Relaxed structures: I-4m2 KGa3(110) on F-43m InP(111)A

1 cell of KGa3(110) on 4 of InP(111)A, with [1-1-1] along [10-1]; the film is strained by −1.7% and −4.8% in the plane and +3.1% along its normal. The learned potential PET-MAD placed the film on the substrate, for up to three pairs of terminations. DFT then relaxed up to 6 Å on each side of the interface, with the rest of the substrate held and the rest of the film rigid, and the same atoms of each slab alone.

The interface (54 Ga, 28 In, 18 K and 28 P atoms), relaxed in r2SCAN+rVV10:
128
Lattice="8.3241 0 0 4.162 7.2089 0 0 0 64" pbc="T T F"
P 4.209 2.432 6.888
P 8.28 2.431 6.885
P 6.242 5.951 6.884
In 0.385 0.223 7.986
In 3.786 0.215 7.978
In 2.081 3.165 7.984
In 6.245 3.604 7.96
P 6.245 3.603 10.522
P 10.407 3.626 10.495
P 8.344 7.197 10.494
P 12.468 7.197 10.496
In 6.243 1.217 11.346
In 4.178 4.798 11.345
In 8.311 4.798 11.345
In 2.082 1.201 11.361
P 2.081 1.202 13.901
P 6.243 1.202 13.901
P 4.162 4.806 13.901
P 8.324 4.806 13.901
In 4.162 2.403 14.751
In 8.324 2.403 14.751
In 6.243 6.007 14.751
In 10.405 6.007 14.751
P 4.162 2.403 17.299
P 8.324 2.403 17.299
P 6.243 6.007 17.299
P 10.405 6.007 17.299
In 0 0 18.149
In 4.162 0 18.149
In 2.081 3.604 18.149
In 6.243 3.604 18.149
P 0 0 20.698
P 4.162 0 20.698
P 2.081 3.604 20.698
P 6.243 3.604 20.698
In 2.081 1.202 21.547
In 6.243 1.202 21.547
In 4.162 4.806 21.547
In 8.324 4.806 21.547
P 2.081 1.202 24.096
P 6.243 1.202 24.096
P 4.162 4.806 24.096
P 8.324 4.806 24.096
In 4.163 2.419 24.864
In 8.328 2.407 24.906
In 6.236 5.991 25.007
In 10.396 5.99 24.99
P 8.475 2.334 27.431
P 4.308 2.613 27.375
P 6.231 5.961 27.61
P 10.264 5.966 27.571
In 4.053 0.266 28.219
In 12.382 7.167 28.332
In 2.191 3.483 28.512
In 6.462 3.499 28.496
K 8.973 5.575 30.619
Ga 3.809 1.306 30.719
Ga 7.684 2.524 30.805
P 7.722 0.084 30.931
Ga 1.823 2.801 31.297
K 4.637 4.46 31.442
Ga 1.714 0.218 31.667
Ga 5.813 1.202 32.28
Ga 9.252 4.023 33.369
Ga 7.035 5.881 33.42
Ga 6.857 3.139 33.532
Ga 9.434 6.617 33.88
K 0.154 0.182 34.646
K 3.378 2.168 34.552
Ga 5.911 4.367 35.442
Ga 10.251 5.148 35.615
Ga 8.363 3.473 35.954
Ga 7.801 6.054 36.006
K 6.025 1.141 36.931
Ga 3.944 4.744 36.904
Ga 2.911 0.32 37.868
Ga 9.139 1.967 37.874
Ga 3.136 2.92 38.305
Ga 4.757 6.569 38.303
K 6.596 3.826 39.197
K 9.621 5.664 39.195
Ga 8.044 0.786 40.048
Ga 4.01 1.498 40.049
Ga 1.623 2.433 40.502
Ga 6.268 7.056 40.503
Ga 6.025 1.14 41.409
K 3.944 4.746 41.436
Ga 9.155 3.924 42.373
Ga 7.058 5.571 42.379
Ga 6.838 2.965 42.808
Ga 9.379 6.524 42.81
K 0.353 0.222 43.702
K 3.378 2.059 43.7
Ga 5.963 4.39 44.553
Ga 10.253 5.102 44.554
Ga 8.349 3.452 45.008
Ga 7.866 6.038 45.007
K 6.025 1.141 45.941
Ga 3.944 4.744 45.914
Ga 2.911 0.32 46.877
Ga 9.139 1.967 46.884
Ga 3.136 2.92 47.315
Ga 4.757 6.569 47.313
K 6.596 3.826 48.207
K 9.621 5.664 48.205
Ga 8.044 0.786 49.058
Ga 4.01 1.498 49.059
Ga 1.623 2.433 49.512
Ga 6.268 7.056 49.513
Ga 6.025 1.14 50.419
K 3.944 4.746 50.446
Ga 9.155 3.924 51.383
Ga 7.058 5.571 51.389
Ga 6.735 3.047 51.8
Ga 9.478 6.448 51.813
K 0.278 0.261 52.648
K 3.455 2.016 52.655
Ga 5.924 4.449 53.66
Ga 10.297 5.031 53.654
Ga 8.331 3.394 53.913
Ga 7.886 6.09 53.929
Ga 3.948 4.747 55.151
K 6.047 1.102 55.274
Ga 3.022 0.409 55.84
Ga 9.079 1.887 55.794
Ga 2.96 2.831 56.217
Ga 4.958 6.68 56.17
K 7.894 4.665 57.182

The strained slab of I-4m2 KGa3(110) alone (54 Ga and 18 K atoms), relaxed in r2SCAN+rVV10:
72
Lattice="8.3241 0 0 4.162 7.2089 0 0 0 40.32" pbc="T T F"
K 8.126 4.798 6.66
Ga 8.205 0.973 7.7
Ga 3.804 1.342 7.678
Ga 1.717 2.523 8.046
Ga 6.134 7 8.059
Ga 5.999 1.147 8.628
K 3.932 4.754 8.615
Ga 9.123 3.889 9.929
Ga 7.053 5.616 9.931
Ga 6.718 2.974 10.165
Ga 9.462 6.526 10.168
K 0.31 0.212 11.194
K 3.376 2.078 11.187
Ga 5.915 4.34 12.037
Ga 10.26 5.156 12.038
Ga 8.336 3.453 12.48
Ga 7.84 6.045 12.477
K 6.005 1.142 13.426
Ga 3.924 4.745 13.4
Ga 2.891 0.321 14.363
Ga 9.119 1.968 14.37
Ga 3.116 2.921 14.801
Ga 4.737 6.57 14.799
K 6.576 3.827 15.693
K 9.601 5.665 15.69
Ga 8.024 0.786 16.543
Ga 3.99 1.498 16.545
Ga 1.603 2.434 16.998
Ga 6.248 7.057 16.999
Ga 6.005 1.141 17.905
K 3.924 4.747 17.931
Ga 9.134 3.925 18.868
Ga 7.038 5.572 18.875
Ga 6.818 2.965 19.304
Ga 9.359 6.525 19.306
K 0.333 0.222 20.198
K 3.358 2.06 20.195
Ga 5.943 4.391 21.048
Ga 10.233 5.103 21.049
Ga 8.329 3.453 21.504
Ga 7.846 6.039 21.503
K 6.005 1.142 22.436
Ga 3.924 4.745 22.41
Ga 2.891 0.321 23.373
Ga 9.119 1.968 23.38
Ga 3.116 2.921 23.811
Ga 4.737 6.57 23.809
K 6.576 3.827 24.703
K 9.601 5.665 24.7
Ga 8.024 0.786 25.553
Ga 3.99 1.498 25.554
Ga 1.603 2.434 26.008
Ga 6.248 7.057 26.009
Ga 6.005 1.141 26.915
K 3.924 4.747 26.941
Ga 9.134 3.925 27.878
Ga 7.038 5.572 27.885
Ga 6.715 3.048 28.296
Ga 9.458 6.449 28.309
K 0.259 0.261 29.144
K 3.435 2.017 29.15
Ga 10.277 5.032 30.149
Ga 5.904 4.449 30.155
Ga 8.311 3.395 30.408
Ga 7.866 6.09 30.424
Ga 3.928 4.748 31.647
K 6.027 1.103 31.769
Ga 3.002 0.41 32.335
Ga 9.059 1.887 32.289
Ga 2.94 2.832 32.713
Ga 4.938 6.681 32.666
K 7.874 4.666 33.677

The interface (54 Ga, 28 In, 18 K and 28 P atoms), relaxed in r2SCAN+rVV10:
128
Lattice="8.3241 0 0 4.162 7.2089 0 0 0 64" pbc="T T F"
In 2.091 1.187 6.738
P 10.403 6.005 7.816
P 4.055 2.339 8.033
P 8.444 2.329 8.025
P 6.247 6.134 8.037
In 6.249 3.601 8.549
In 10.407 3.769 8.959
In 8.472 7.127 8.964
In 12.339 7.119 8.96
P 6.243 3.603 11.244
P 2.084 3.61 11.489
P 4.159 7.205 11.488
P 8.328 7.207 11.49
In 2.081 1.202 12.258
In 6.243 1.202 12.258
In 4.162 4.806 12.258
In 8.324 4.806 12.258
P 2.081 1.202 14.806
P 6.243 1.202 14.806
P 4.162 4.806 14.806
P 8.324 4.806 14.806
In 4.162 2.403 15.656
In 8.324 2.403 15.656
In 6.243 6.007 15.656
In 10.405 6.007 15.656
P 4.162 2.403 18.204
P 8.324 2.403 18.204
P 6.243 6.007 18.204
P 10.405 6.007 18.204
In 0 0 19.054
In 4.162 0 19.054
In 2.081 3.604 19.054
In 6.243 3.604 19.054
P 0 0 21.603
P 4.162 0 21.603
P 2.081 3.604 21.603
P 6.243 3.604 21.603
In 2.081 1.202 22.452
In 6.243 1.202 22.452
In 4.162 4.806 22.452
In 8.324 4.806 22.452
P 2.131 1.232 25.002
P 6.258 1.175 24.989
P 4.133 4.777 25.002
P 8.271 4.828 25.014
In 8.335 2.397 25.797
In 6.159 6.041 25.848
In 4.23 2.391 25.916
In 10.378 5.984 25.865
P 8.408 2.221 28.296
P 10.696 6.156 28.403
P 4.35 2.489 28.512
P 6.089 6.285 28.45
In 10.395 3.659 28.718
In 6.576 3.835 28.966
In 8.406 7.145 29.02
K 7.062 0.954 30.671
Ga 5.904 5.899 30.919
Ga 10.054 5.104 31.058
Ga 7.717 4.163 31.622
Ga 8.232 6.679 31.785
K 2.093 1.969 31.894
Ga 3.876 5.441 32.257
Ga 7.082 2.7 33.535
Ga 4.986 0.925 33.567
Ga 4.683 3.599 33.709
Ga 7.431 0.077 33.86
K 9.644 4.554 34.682
K 6.502 6.419 34.708
Ga 3.865 2.285 35.618
Ga 8.199 1.517 35.675
Ga 5.778 0.591 36.1
Ga 6.265 3.187 36.093
Ga 1.88 1.899 36.995
K 3.962 5.502 37.022
Ga 7.075 4.677 37.965
Ga 9.172 6.324 37.959
Ga 2.693 0.074 38.394
Ga 9.396 3.724 38.397
K 7.557 0.98 39.286
K 4.532 2.818 39.288
Ga 10.27 5.146 40.14
Ga 5.98 5.858 40.139
Ga 7.883 4.21 40.593
Ga 8.366 6.796 40.594
K 1.88 1.898 41.527
Ga 3.961 5.504 41.5
Ga 4.994 1.072 42.47
Ga 7.091 2.719 42.464
Ga 7.315 0.119 42.901
Ga 4.774 3.679 42.899
K 9.638 4.584 43.791
K 6.613 6.422 43.793
Ga 8.189 1.542 44.645
Ga 3.899 2.253 44.644
Ga 5.802 0.606 45.098
Ga 6.285 3.192 45.099
Ga 1.88 1.899 46.005
K 3.962 5.502 46.032
Ga 7.075 4.677 46.975
Ga 9.172 6.324 46.968
Ga 2.693 0.074 47.404
Ga 9.396 3.724 47.406
K 7.557 0.98 48.296
K 4.532 2.818 48.298
Ga 10.27 5.146 49.15
Ga 5.98 5.858 49.149
Ga 7.883 4.21 49.603
Ga 8.366 6.796 49.604
K 1.88 1.898 50.537
Ga 3.961 5.504 50.51
Ga 4.994 1.072 51.48
Ga 7.091 2.719 51.474
Ga 7.414 0.196 51.904
Ga 4.671 3.597 51.891
K 9.716 4.628 52.746
K 6.539 6.383 52.739
Ga 8.233 1.612 53.745
Ga 3.86 2.195 53.751
Ga 5.822 0.554 54.02
Ga 6.267 3.249 54.004
Ga 1.884 1.896 55.242
K 3.983 5.541 55.365
Ga 7.015 4.757 55.885
Ga 9.282 6.234 55.931
Ga 9.22 3.812 56.308
Ga 7.056 7.173 56.261
K 5.83 1.978 57.273
